Relaxed structures from a DFT study of interstitial H at the stacking fault (4,1) on (0001) in SiC (P63mc); 4H polytype

They can include metastable forms, forms that only their symmetry keeps from distorting, and reference structures, such as a clean host or a free molecule. Many lattices were held, and may come from another functional. Learned potentials proposed many of the starting structures, and made any amorphous part.

A periodic cell with the fault and a point defect at one site (108 C, 1 H and 108 Si atoms, charge +1), relaxed in r2SCAN:
217
Lattice="9.2277 -5.3276 0 0 10.6552 0 0 0 22.6585" pbc="T T T"
Si 4.615 -2.662 0.005
Si 3.079 -0.002 0.015
Si 6.151 -0.003 0.005
Si 4.622 2.663 0.008
Si 7.687 2.654 0.009
Si 0.004 5.332 0.008
Si 3.083 5.334 0.009
Si 6.149 5.322 0.009
Si 1.542 7.985 0.008
Si 1.591 2.711 0.071
Si 9.214 5.258 0.069
C 4.621 -2.666 1.893
C 7.708 -2.675 1.87
C 3.078 -0.002 1.902
C 6.157 -0.005 1.894
C 1.55 2.669 1.927
C 4.618 2.661 1.897
C 7.692 2.661 1.898
C 0.005 5.327 1.896
C 3.079 5.327 1.898
C 6.155 5.323 1.896
C 1.543 7.989 1.897
C 0.001 10.642 1.927
Si 4.62 -0.891 2.527
Si 7.697 -0.891 2.519
Si 0.008 1.771 2.535
Si 3.089 1.771 2.54
Si 6.156 1.771 2.527
Si 1.543 4.449 2.541
Si 4.616 4.437 2.528
Si 7.683 4.43 2.541
Si 0.004 7.103 2.527
Si 3.082 7.102 2.527
Si 6.157 7.098 2.519
Si 1.548 9.758 2.539
C 6.158 -3.552 4.402
C 1.542 -0.891 4.416
C 4.617 -0.89 4.408
C 7.693 -0.893 4.402
C 0.002 1.774 4.41
C 3.081 1.774 4.416
C 6.154 1.773 4.408
C 1.541 4.441 4.416
C 4.616 4.438 4.409
C 7.689 4.436 4.416
C 0.003 7.102 4.408
C 3.079 7.103 4.408
Si 3.081 -1.778 5.046
Si 6.155 -1.778 5.041
Si 1.541 0.886 5.047
Si 4.618 0.885 5.046
Si 7.692 0.885 5.04
Si 6.152 3.548 5.047
Si 0.002 3.551 5.044
Si 3.079 3.551 5.047
Si 1.541 6.217 5.046
Si 4.617 6.215 5.04
Si 7.691 6.213 5.045
Si 0.002 8.876 5.046
C 7.69 -4.44 6.932
C 3.078 -1.777 6.934
C 6.154 -1.777 6.93
C 1.538 0.887 6.934
C 4.616 0.886 6.934
C 7.691 0.886 6.93
C 6.152 3.55 6.934
C 0.001 3.551 6.932
C 3.077 3.551 6.934
C 1.54 6.216 6.934
C 4.616 6.215 6.93
C 0.001 8.878 6.934
Si 6.153 -3.552 7.558
Si 1.539 -0.889 7.559
Si 4.616 -0.889 7.558
Si 7.691 -0.889 7.557
Si 0 1.775 7.558
Si 3.077 1.775 7.558
Si 6.153 1.774 7.558
Si 1.539 4.439 7.558
Si 4.615 4.439 7.558
Si 7.69 4.439 7.558
Si 0.001 7.102 7.558
Si 3.078 7.103 7.558
C 6.152 -3.552 9.443
C 1.538 -0.888 9.444
C 4.614 -0.888 9.444
C 7.69 -0.888 9.443
C 0 1.776 9.444
C 3.076 1.776 9.444
C 6.152 1.775 9.443
C 1.538 4.439 9.444
C 4.614 4.44 9.444
C 7.69 4.44 9.444
C 0 7.103 9.444
C 3.077 7.103 9.443
Si 4.614 -2.664 10.068
Si 7.689 -2.663 10.068
Si 0 0 10.068
Si 3.076 0 10.068
Si 6.151 0 10.068
Si 1.538 2.664 10.068
Si 4.614 2.663 10.068
Si 7.69 2.664 10.068
Si 0 5.327 10.068
Si 3.076 5.327 10.068
Si 6.152 5.328 10.068
Si 1.538 7.991 10.068
C 9.226 -5.327 11.957
C 4.612 -2.663 11.957
C 7.688 -2.663 11.957
C 3.074 0.001 11.957
C 6.15 0.001 11.957
C 9.226 0.001 11.957
C 1.536 2.665 11.958
C 4.612 2.664 11.956
C 7.688 2.665 11.957
C 3.074 5.328 11.957
C 6.15 5.328 11.957
C 1.537 7.992 11.956
Si 7.688 -4.439 12.578
Si 3.074 -1.775 12.578
Si 6.149 -1.775 12.578
Si 9.226 -1.775 12.578
Si 1.536 0.889 12.578
Si 4.612 0.889 12.578
Si 7.688 0.889 12.578
Si 3.075 3.553 12.578
Si 6.15 3.552 12.578
Si 9.226 3.552 12.578
Si 1.536 6.216 12.578
Si 4.611 6.216 12.578
C 3.073 -1.775 14.47
C 6.147 -1.774 14.468
C 9.224 -1.773 14.471
C 1.535 0.889 14.471
C 4.611 0.89 14.469
C 7.686 0.891 14.469
C 3.074 3.553 14.469
C 6.148 3.553 14.469
C 9.225 3.552 14.469
C 1.535 6.218 14.469
C 4.61 6.217 14.469
C 7.686 6.217 14.47
Si 6.145 -3.549 15.09
Si 9.224 -3.55 15.089
Si 4.61 -0.885 15.095
Si 7.684 -0.884 15.091
Si 3.074 1.778 15.092
Si 6.148 1.778 15.095
Si 9.225 1.777 15.095
Si 1.537 4.443 15.091
Si 4.611 4.442 15.095
Si 7.686 4.438 15.091
Si 3.072 7.105 15.095
Si 1.535 9.767 15.092
C 9.221 -3.548 16.995
C 4.608 -0.885 16.993
C 7.681 -0.881 16.988
C 3.073 1.779 16.991
C 6.146 1.779 16.993
C 9.224 1.778 16.992
C 1.537 4.445 16.989
C 4.61 4.442 16.993
C 7.684 4.437 16.989
C 3.07 7.106 16.993
C 6.142 7.108 16.987
C 1.533 9.767 16.991
Si 3.072 -1.774 17.617
Si 6.144 -1.772 17.614
Si 9.222 -1.757 17.589
Si 1.541 0.886 17.595
Si 4.61 0.89 17.618
Si 7.684 0.895 17.616
Si 3.073 3.555 17.616
Si 6.145 3.553 17.619
Si 9.223 3.552 17.615
Si 1.534 6.22 17.618
Si 4.605 6.217 17.616
Si 7.67 6.21 17.588
C 3.068 -1.77 19.516
C 6.144 -1.772 19.512
C 9.218 -1.746 19.499
C 1.524 0.895 19.507
C 4.604 0.892 19.517
C 7.682 0.894 19.513
C 3.072 3.557 19.514
C 6.147 3.556 19.518
C 9.221 3.552 19.514
C 1.532 6.217 19.517
C 4.604 6.219 19.513
C 7.659 6.208 19.499
Si 9.172 -3.521 19.932
Si 4.605 -0.883 20.141
Si 7.672 -0.872 20.133
Si 3.079 1.789 20.138
Si 6.145 1.779 20.14
Si 9.222 1.775 20.141
Si 1.544 4.446 20.142
Si 4.611 4.444 20.141
Si 7.687 4.43 20.142
Si 3.069 7.107 20.14
Si 6.129 7.111 20.133
Si 1.527 9.757 20.138
H 0.789 1.331 21.363
C 6.16 -3.557 22.019
C 4.613 -0.887 22.028
C 7.698 -0.892 22.018
C 3.072 1.78 22.034
C 6.153 1.771 22.027
C 1.54 4.444 22.032
C 4.614 4.439 22.029
C 7.686 4.435 22.032
C 0 7.103 22.029
C 3.08 7.105 22.027
C 1.533 9.769 22.034
C 0.048 1.747 22.083
Si 7.671 -2.652 22.642

A periodic cell with the fault and a point defect at one site (108 C, 1 H and 108 Si atoms, charge +1), relaxed in r2SCAN:
217
Lattice="9.2277 -5.3276 0 0 10.6552 0 0 0 22.6585" pbc="T T T"
Si 7.681 -2.66 0.011
Si 3.084 -0.006 0.006
Si 6.151 0.001 0.008
Si 9.222 0 0.009
Si 1.532 2.675 0.005
Si 4.621 2.67 0.011
Si 7.687 2.664 0.008
Si 3.074 5.329 0.008
Si 6.148 5.33 0.009
Si 9.215 5.325 0.005
Si 1.535 7.981 0.011
Si 4.611 7.99 0.008
C 7.688 -2.664 1.896
C 3.072 0.001 1.888
C 6.149 0 1.895
C 9.226 0 1.895
C 1.537 2.663 1.89
C 4.612 2.664 1.894
C 7.688 2.664 1.895
C 3.074 5.328 1.895
C 6.15 5.328 1.895
C 9.226 5.327 1.89
C 1.536 7.992 1.894
C 4.612 7.992 1.895
Si 9.226 -3.552 2.522
Si 4.613 -0.888 2.523
Si 7.688 -0.887 2.525
Si 3.074 1.776 2.523
Si 6.15 1.775 2.525
Si 9.225 1.775 2.525
Si 1.536 4.441 2.524
Si 4.612 4.441 2.525
Si 7.687 4.439 2.524
Si 3.075 7.103 2.525
Si 6.15 7.103 2.525
Si 1.535 9.767 2.523
C 6.151 -3.552 4.407
C 1.537 -0.888 4.404
C 4.612 -0.888 4.405
C 7.689 -0.888 4.407
C 0 1.775 4.404
C 3.075 1.775 4.404
C 6.15 1.776 4.407
C 9.226 1.776 4.406
C 1.537 4.439 4.406
C 4.613 4.44 4.406
C 7.689 4.44 4.406
C 3.075 7.103 4.406
Si 7.689 -4.439 5.039
Si 3.075 -1.776 5.04
Si 6.151 -1.776 5.04
Si 9.227 -1.776 5.039
Si 1.537 0.888 5.039
Si 4.613 0.887 5.04
Si 7.689 0.888 5.04
Si 3.075 3.551 5.039
Si 6.151 3.552 5.04
Si 1.537 6.215 5.04
Si 4.613 6.215 5.04
Si -0.001 8.88 5.039
C 7.689 -4.44 6.93
C 3.075 -1.776 6.93
C 6.151 -1.776 6.93
C 1.537 0.888 6.93
C 4.613 0.888 6.93
C 7.689 0.888 6.931
C -0.001 3.552 6.93
C 3.075 3.552 6.93
C 6.151 3.552 6.931
C 1.537 6.215 6.93
C 4.613 6.216 6.931
C -0.001 8.879 6.93
Si 6.151 -3.552 7.555
Si 1.537 -0.888 7.555
Si 4.613 -0.888 7.555
Si 7.689 -0.888 7.555
Si 0 1.776 7.555
Si 3.075 1.776 7.555
Si 6.151 1.776 7.555
Si 9.227 1.776 7.555
Si 1.537 4.44 7.555
Si 4.613 4.44 7.555
Si 7.689 4.44 7.555
Si 3.075 7.103 7.555
C 6.151 -3.552 9.443
C 1.537 -0.888 9.443
C 4.613 -0.888 9.443
C 7.689 -0.888 9.443
C 0 1.776 9.443
C 3.075 1.776 9.443
C 6.151 1.776 9.443
C 1.538 4.439 9.443
C 4.614 4.44 9.443
C 7.69 4.44 9.443
C 0 7.103 9.443
C 3.075 7.103 9.443
Si 4.613 -2.664 10.066
Si 7.689 -2.664 10.067
Si 0 0 10.067
Si 3.075 0 10.067
Si 6.151 0 10.066
Si 1.537 2.663 10.067
Si 4.613 2.664 10.067
Si 7.689 2.663 10.066
Si -0.001 5.326 10.067
Si 3.076 5.327 10.067
Si 6.152 5.328 10.067
Si 1.538 7.991 10.066
C 4.613 -2.664 11.957
C 7.689 -2.665 11.958
C 0 0 11.96
C 3.075 0 11.959
C 6.151 -0.001 11.958
C 1.538 2.663 11.96
C 4.614 2.664 11.958
C 7.691 2.663 11.958
C 0 5.326 11.959
C 3.076 5.326 11.958
C 6.153 5.328 11.959
C 1.538 7.991 11.958
Si 7.691 -4.439 12.581
Si 6.151 -1.776 12.578
Si 1.538 0.887 12.579
Si 4.614 0.888 12.578
Si 7.689 0.887 12.578
Si -0.001 3.549 12.58
Si 3.076 3.551 12.579
Si 6.153 3.551 12.578
Si 1.538 6.214 12.578
Si 4.614 6.215 12.578
Si 0.001 8.879 12.579
Si 3.075 8.879 12.578
C 7.693 -4.439 14.477
C 3.076 -1.777 14.473
C 6.152 -1.776 14.47
C 1.539 0.887 14.477
C 4.614 0.888 14.473
C 7.69 0.886 14.469
C 0 3.548 14.477
C 3.076 3.551 14.474
C 6.153 3.551 14.469
C 1.538 6.214 14.469
C 4.615 6.215 14.47
C 0.001 8.879 14.474
Si 6.152 -3.551 15.096
Si 4.615 -0.889 15.095
Si 7.689 -0.889 15.096
Si 0.004 1.773 15.103
Si 3.078 1.776 15.094
Si 6.154 1.776 15.094
Si 1.537 4.44 15.095
Si 4.616 4.44 15.093
Si 7.689 4.439 15.096
Si 0 7.1 15.093
Si 3.076 7.101 15.094
Si 1.539 9.765 15.095
C 6.153 -3.551 16.992
C 4.614 -0.888 16.993
C 7.689 -0.89 16.992
C 0.012 1.769 17.023
C 3.08 1.777 17.006
C 6.154 1.777 16.991
C 1.536 4.441 16.993
C 4.616 4.441 16.99
C 7.688 4.44 16.994
C 0 7.101 16.989
C 3.076 7.101 16.991
C 1.539 9.764 17.007
Si 6.152 -1.776 17.619
Si 1.558 0.877 17.593
Si 4.625 0.886 17.611
Si 7.69 0.886 17.616
Si 9.217 3.543 17.609
Si -0.001 3.559 17.622
Si 3.077 3.565 17.608
Si 6.15 3.551 17.618
Si 1.537 6.217 17.618
Si 4.615 6.216 17.616
Si 7.683 6.212 17.621
Si 3.083 8.87 17.612
C 6.143 -1.772 19.515
C 9.217 -1.761 19.515
C 4.619 0.89 19.508
C 7.682 0.886 19.512
C 9.198 3.533 19.504
C 3.076 3.586 19.503
C 6.146 3.554 19.514
C 1.532 6.218 19.514
C 4.611 6.222 19.512
C 7.671 6.216 19.515
C 3.076 8.873 19.508
C 1.508 0.902 19.558
Si 9.154 -3.511 20.147
Si 4.611 -0.887 20.148
Si 7.675 -0.88 20.146
Si 6.162 1.782 20.145
Si 9.215 1.758 20.145
Si 3.177 1.864 20.132
Si 7.674 4.441 20.148
Si 1.528 4.451 20.148
Si 4.623 4.459 20.145
Si 3.074 7.091 20.145
Si 6.137 7.111 20.146
Si 1.51 9.638 20.133
H 1.797 0.748 20.624
C 6.148 -3.55 22.029
C 9.222 -3.55 22.024
C 4.613 -0.888 22.027
C 7.686 -0.887 22.029
C 3.077 1.782 22.013
C 6.15 1.776 22.027
C 9.224 1.775 22.028
C 1.535 4.444 22.027
C 4.612 4.442 22.027
C 7.684 4.439 22.028
C 3.074 7.103 22.027
C 1.532 9.762 22.013

A periodic cell with the fault and a point defect at one site (108 C, 1 H and 108 Si atoms, charge +1), relaxed in r2SCAN:
217
Lattice="9.2277 -5.3276 0 0 10.6552 0 0 0 22.6585" pbc="T T T"
Si 4.616 -2.666 0
Si 7.692 -2.666 0
Si 0.002 -0.002 0
Si 3.078 -0.002 0
Si 6.154 -0.002 0
Si 1.54 2.662 0
Si 4.616 2.662 0
Si 7.692 2.662 0
Si 0.002 5.326 0
Si 3.078 5.326 0
Si 6.154 5.326 0
Si 1.54 7.99 0
C 4.616 -2.666 1.893
C 7.692 -2.666 1.893
C 0.002 -0.002 1.893
C 3.077 -0.002 1.893
C 6.154 -0.002 1.894
C 1.539 2.662 1.893
C 4.615 2.662 1.893
C 7.691 2.662 1.893
C 0.002 5.326 1.894
C 3.077 5.326 1.894
C 6.154 5.326 1.893
C 1.54 7.99 1.893
Si 6.154 -3.554 2.515
Si 1.54 -0.889 2.515
Si 4.615 -0.89 2.515
Si 7.692 -0.89 2.515
Si 0.002 1.774 2.515
Si 3.077 1.774 2.515
Si 6.154 1.774 2.515
Si 1.539 4.438 2.515
Si 4.616 4.438 2.514
Si 7.692 4.438 2.515
Si 0.002 7.102 2.514
Si 3.078 7.102 2.515
C 6.154 -3.554 4.405
C 1.539 -0.889 4.405
C 4.615 -0.89 4.405
C 7.692 -0.89 4.405
C 0.002 1.773 4.406
C 3.077 1.774 4.405
C 6.153 1.774 4.404
C 1.539 4.437 4.406
C 4.616 4.438 4.404
C 7.692 4.438 4.405
C 0.002 7.102 4.404
C 3.078 7.102 4.405
Si 7.692 -4.442 5.031
Si 3.077 -1.777 5.031
Si 6.153 -1.778 5.03
Si 1.539 0.886 5.032
Si 4.615 0.886 5.03
Si 7.692 0.886 5.029
Si 0.002 3.548 5.033
Si 3.078 3.55 5.03
Si 6.154 3.55 5.031
Si 1.54 6.214 5.03
Si 4.616 6.214 5.029
Si 0.002 8.878 5.03
C 6.153 -1.778 6.927
C 1.539 0.885 6.933
C 4.615 0.886 6.926
C 7.691 0.885 6.926
C 0.002 3.545 6.935
C 3.078 3.55 6.927
C 6.155 3.55 6.931
C 1.54 6.213 6.926
C 4.616 6.214 6.926
C 7.691 6.213 6.932
C 0.001 8.877 6.931
C 3.076 8.878 6.932
Si 6.152 -3.552 7.545
Si 4.616 -0.889 7.545
Si 7.69 -0.89 7.545
Si 3.08 1.775 7.545
Si 6.153 1.772 7.543
Si 1.541 4.438 7.545
Si 4.615 4.438 7.544
Si 7.692 4.437 7.545
Si 0.002 7.099 7.543
Si 3.078 7.1 7.543
Si 1.538 9.766 7.546
Si 0.002 1.769 7.551
C 6.152 -3.552 9.438
C 4.615 -0.89 9.437
C 7.692 -0.889 9.437
C 3.079 1.775 9.439
C 6.152 1.772 9.436
C 1.54 4.438 9.437
C 4.616 4.438 9.437
C 0.002 7.099 9.437
C 3.08 7.1 9.435
C 0.001 1.763 9.466
C 7.69 4.435 9.454
C 1.538 9.764 9.457
Si 9.225 5.31 10.037
Si 4.614 -2.664 10.061
Si 7.684 -2.659 10.059
Si 3.086 0.003 10.06
Si 6.153 -0.003 10.059
Si 7.688 2.65 10.051
Si 1.548 2.667 10.061
Si 4.617 2.664 10.061
Si 0.002 5.323 10.06
Si 3.079 5.325 10.059
Si 6.145 5.33 10.058
Si 1.544 7.977 10.051
C 7.684 -2.639 11.947
C 3.09 0.002 11.95
C 7.68 2.649 11.943
C 1.549 2.685 11.949
C 6.144 5.33 11.949
C 1.557 7.975 11.943
C 4.614 -2.661 11.952
C 0.006 0.032 12.005
C 6.151 0.002 11.951
C 4.62 2.667 11.952
C 0.003 5.327 11.952
C 3.082 5.328 11.95
Si 7.611 -4.374 12.578
Si 3.085 -1.773 12.586
Si 6.141 -1.763 12.585
Si 1.616 0.945 12.582
Si 4.627 0.895 12.585
Si 7.687 0.869 12.585
Si 0.004 3.559 12.586
Si 3.091 3.563 12.585
Si 6.15 3.554 12.586
Si 1.547 6.195 12.585
Si 4.605 6.222 12.584
Si 0.007 8.733 12.574
H 9.177 5.133 13.092
C 7.689 -4.437 14.459
C 3.081 -1.778 14.467
C 6.153 -1.775 14.468
C 1.543 0.89 14.461
C 4.617 0.888 14.468
C 7.691 0.886 14.468
C 6.152 3.55 14.467
C 0.002 3.554 14.467
C 3.079 3.552 14.468
C 1.541 6.213 14.468
C 4.615 6.215 14.468
C 0.003 8.872 14.454
Si 6.146 -3.548 15.109
Si 1.552 -0.892 15.104
Si 4.618 -0.887 15.106
Si 7.69 -0.889 15.107
Si 0.003 1.785 15.104
Si 3.085 1.779 15.109
Si 6.153 1.773 15.106
Si 1.542 4.438 15.107
Si 4.615 4.44 15.106
Si 7.68 4.435 15.105
Si 0.002 7.09 15.11
Si 3.079 7.101 15.106
C 6.154 -3.552 16.993
C 1.539 -0.889 16.987
C 4.616 -0.889 16.993
C 7.692 -0.889 16.993
C 0.002 1.775 16.988
C 3.078 1.775 16.993
C 6.154 1.775 16.992
C 1.54 4.439 16.993
C 4.616 4.439 16.993
C 7.693 4.439 16.987
C 0.002 7.103 16.992
C 3.078 7.103 16.992
Si 7.692 -4.44 17.626
Si 3.079 -1.777 17.627
Si 6.154 -1.776 17.628
Si 1.54 0.888 17.626
Si 4.616 0.887 17.628
Si 7.691 0.887 17.628
Si 0.002 3.552 17.627
Si 3.078 3.551 17.628
Si 6.153 3.55 17.627
Si 1.541 6.214 17.628
Si 4.616 6.214 17.628
Si 0.003 8.879 17.626
C 7.692 -4.441 19.513
C 3.077 -1.777 19.514
C 6.154 -1.777 19.516
C 1.54 0.886 19.513
C 4.616 0.887 19.515
C 7.692 0.887 19.515
C 0.002 3.55 19.515
C 3.078 3.551 19.516
C 6.155 3.551 19.514
C 1.54 6.214 19.515
C 4.616 6.214 19.515
C 0.002 8.878 19.513
Si 6.154 -3.553 20.143
Si 1.54 -0.889 20.142
Si 4.616 -0.889 20.143
Si 7.692 -0.89 20.143
Si 0.002 1.774 20.142
Si 3.078 1.774 20.143
Si 6.154 1.775 20.143
Si 1.54 4.438 20.143
Si 4.616 4.438 20.143
Si 7.692 4.439 20.142
Si 0.002 7.102 20.143
Si 3.078 7.102 20.143
C 6.154 -3.554 22.027
C 1.54 -0.89 22.027
C 4.616 -0.89 22.027
C 7.692 -0.89 22.028
C 0.002 1.774 22.027
C 3.078 1.774 22.027
C 6.154 1.774 22.027
C 1.54 4.438 22.027
C 4.616 4.438 22.027
C 7.692 4.438 22.027
C 0.002 7.102 22.027
C 3.078 7.102 22.027

A periodic cell with the fault and a point defect at one site (108 C, 1 H and 108 Si atoms, charge +1), relaxed in r2SCAN:
217
Lattice="9.2277 -5.3276 0 0 10.6552 0 0 0 22.6585" pbc="T T T"
Si 4.615 -2.665 0.001
Si 7.691 -2.666 0.001
Si 0.001 -0.002 0.001
Si 3.077 -0.001 0.002
Si 6.154 -0.002 0.001
Si 1.539 2.662 0.001
Si 4.616 2.662 0.001
Si 7.691 2.662 0.001
Si 0.001 5.326 0.002
Si 3.077 5.326 0.001
Si 6.153 5.326 0.002
Si 1.539 7.99 0.001
C 7.691 -2.667 1.895
C 3.078 -0.003 1.895
C 6.153 -0.003 1.894
C 1.54 2.661 1.895
C 4.616 2.661 1.895
C 7.691 2.661 1.895
C 0.001 5.324 1.895
C 3.077 5.325 1.895
C 6.153 5.325 1.895
C 1.539 7.989 1.895
C 4.615 7.989 1.894
C 0.001 10.652 1.895
Si 4.616 -0.891 2.514
Si 7.691 -0.891 2.515
Si 0.001 1.773 2.513
Si 3.078 1.773 2.515
Si 6.153 1.772 2.514
Si 1.54 4.436 2.515
Si 4.615 4.437 2.514
Si 7.691 4.436 2.513
Si 0.001 7.1 2.514
Si 3.077 7.1 2.514
Si 6.152 7.101 2.514
Si 1.54 9.764 2.513
C 4.616 -0.893 4.404
C 7.691 -0.893 4.405
C 0.001 1.771 4.404
C 3.078 1.772 4.405
C 6.153 1.77 4.404
C 1.539 4.434 4.405
C 4.614 4.435 4.404
C 7.69 4.434 4.404
C 0.002 7.097 4.404
C 3.078 7.098 4.404
C 6.153 7.099 4.404
C 1.54 9.762 4.404
Si 6.153 -1.781 5.031
Si 1.54 0.883 5.025
Si 4.615 0.882 5.03
Si 7.691 0.882 5.03
Si 0.001 3.548 5.028
Si 3.077 3.547 5.031
Si 6.15 3.545 5.026
Si 1.54 6.21 5.03
Si 4.615 6.21 5.03
Si 7.69 6.211 5.025
Si 0.001 8.872 5.025
Si 3.08 8.872 5.026
C 6.153 -1.783 6.93
C 1.541 0.881 6.925
C 4.615 0.88 6.928
C 7.69 0.88 6.928
C 0.001 3.547 6.928
C 3.077 3.545 6.93
C 6.147 3.541 6.924
C 1.54 6.207 6.929
C 4.615 6.207 6.927
C 7.689 6.208 6.925
C 0.001 8.87 6.924
C 3.082 8.868 6.924
Si 4.616 -0.895 7.549
Si 7.69 -0.896 7.548
Si 0.001 1.772 7.528
Si 3.08 1.769 7.546
Si 6.152 1.765 7.546
Si 1.54 4.432 7.548
Si 4.614 4.433 7.548
Si 7.682 4.426 7.52
Si 0.001 7.091 7.545
Si 3.078 7.093 7.546
Si 6.15 7.097 7.546
Si 1.548 9.754 7.521
C 4.613 -0.896 9.443
C 7.692 -0.9 9.442
C 0.001 1.754 9.436
C 3.08 1.768 9.44
C 6.151 1.764 9.439
C 1.538 4.427 9.443
C 4.616 4.432 9.442
C 7.671 4.415 9.426
C 0.001 7.092 9.438
C 3.079 7.092 9.438
C 6.15 7.095 9.44
C 1.555 9.744 9.428
Si 9.225 5.261 9.894
Si 7.678 -2.671 10.064
Si 3.085 -0.001 10.069
Si 6.152 -0.009 10.067
Si 7.687 2.639 10.059
Si 1.553 2.657 10.064
Si 4.619 2.657 10.068
Si 0.001 5.315 10.068
Si 3.077 5.318 10.067
Si 6.143 5.327 10.068
Si 1.543 7.967 10.059
Si 4.612 7.985 10.068
H 0.048 0.938 11.324
C 7.693 2.674 11.948
C 1.541 7.999 11.947
C 4.615 -2.665 11.957
C 7.689 -2.67 11.962
C 3.084 -0.003 11.962
C 6.157 0.002 11.956
C 0 0.055 12.002
C 1.542 2.655 11.963
C 4.617 2.663 11.957
C 0.002 5.325 11.956
C 3.074 5.328 11.956
C 6.146 5.325 11.961
Si 3.084 -1.779 12.591
Si 6.149 -1.771 12.59
Si 4.627 0.891 12.591
Si 7.694 0.887 12.587
Si 0.002 3.554 12.595
Si 3.083 3.557 12.59
Si 6.149 3.55 12.591
Si 1.538 6.213 12.587
Si 4.605 6.218 12.59
Si 7.622 6.237 12.646
Si 0.005 8.852 12.57
Si 1.613 0.908 12.655
C 0.002 8.902 14.449
C 7.682 -4.433 14.499
C 3.078 -1.774 14.473
C 6.153 -1.772 14.474
C 1.549 0.894 14.503
C 4.617 0.891 14.474
C 7.693 0.893 14.469
C 0.002 3.554 14.475
C 3.079 3.555 14.474
C 6.153 3.553 14.473
C 1.539 6.221 14.469
C 4.614 6.218 14.474
Si 6.141 -3.542 15.123
Si 1.546 -0.888 15.115
Si 4.616 -0.884 15.111
Si 7.691 -0.883 15.11
Si 0.001 1.786 15.121
Si 3.09 1.786 15.125
Si 6.155 1.778 15.11
Si 1.54 4.444 15.11
Si 4.615 4.444 15.111
Si 7.685 4.441 15.114
Si 0.002 7.109 15.1
Si 3.076 7.105 15.11
C 6.15 -3.548 17.004
C 1.539 -0.888 16.998
C 4.615 -0.885 16.998
C 7.692 -0.885 16.996
C 0.001 1.778 17.002
C 3.08 1.78 17.005
C 6.154 1.778 16.997
C 1.539 4.442 16.996
C 4.616 4.442 16.997
C 7.692 4.44 16.997
C 0.002 7.111 16.988
C 3.077 7.105 16.996
Si 7.69 -4.438 17.633
Si 3.078 -1.775 17.631
Si 6.153 -1.772 17.633
Si 1.54 0.889 17.633
Si 4.618 0.889 17.634
Si 7.692 0.891 17.628
Si 0.002 3.556 17.632
Si 3.078 3.556 17.633
Si 6.153 3.553 17.631
Si 1.539 6.219 17.628
Si 4.613 6.217 17.633
Si 0.001 8.881 17.632
C 7.69 -4.44 19.52
C 3.077 -1.775 19.519
C 6.153 -1.775 19.52
C 1.54 0.888 19.52
C 4.616 0.888 19.521
C 7.692 0.888 19.517
C 0.001 3.552 19.52
C 3.077 3.553 19.521
C 6.153 3.552 19.519
C 1.538 6.216 19.517
C 4.614 6.216 19.52
C 0.001 8.88 19.52
Si 6.152 -3.551 20.146
Si 1.54 -0.888 20.146
Si 4.615 -0.888 20.147
Si 7.691 -0.888 20.145
Si 0.001 1.775 20.146
Si 3.078 1.776 20.146
Si 6.154 1.776 20.145
Si 1.539 4.44 20.146
Si 4.615 4.44 20.146
Si 7.69 4.439 20.146
Si 0.001 7.103 20.145
Si 3.076 7.104 20.145
C 6.153 -3.553 22.03
C 1.539 -0.889 22.03
C 4.615 -0.889 22.031
C 7.691 -0.889 22.03
C 0.001 1.774 22.03
C 3.077 1.775 22.03
C 6.154 1.774 22.03
C 1.539 4.439 22.03
C 4.615 4.439 22.031
C 7.691 4.438 22.03
C 0.001 7.102 22.03
C 3.077 7.102 22.03
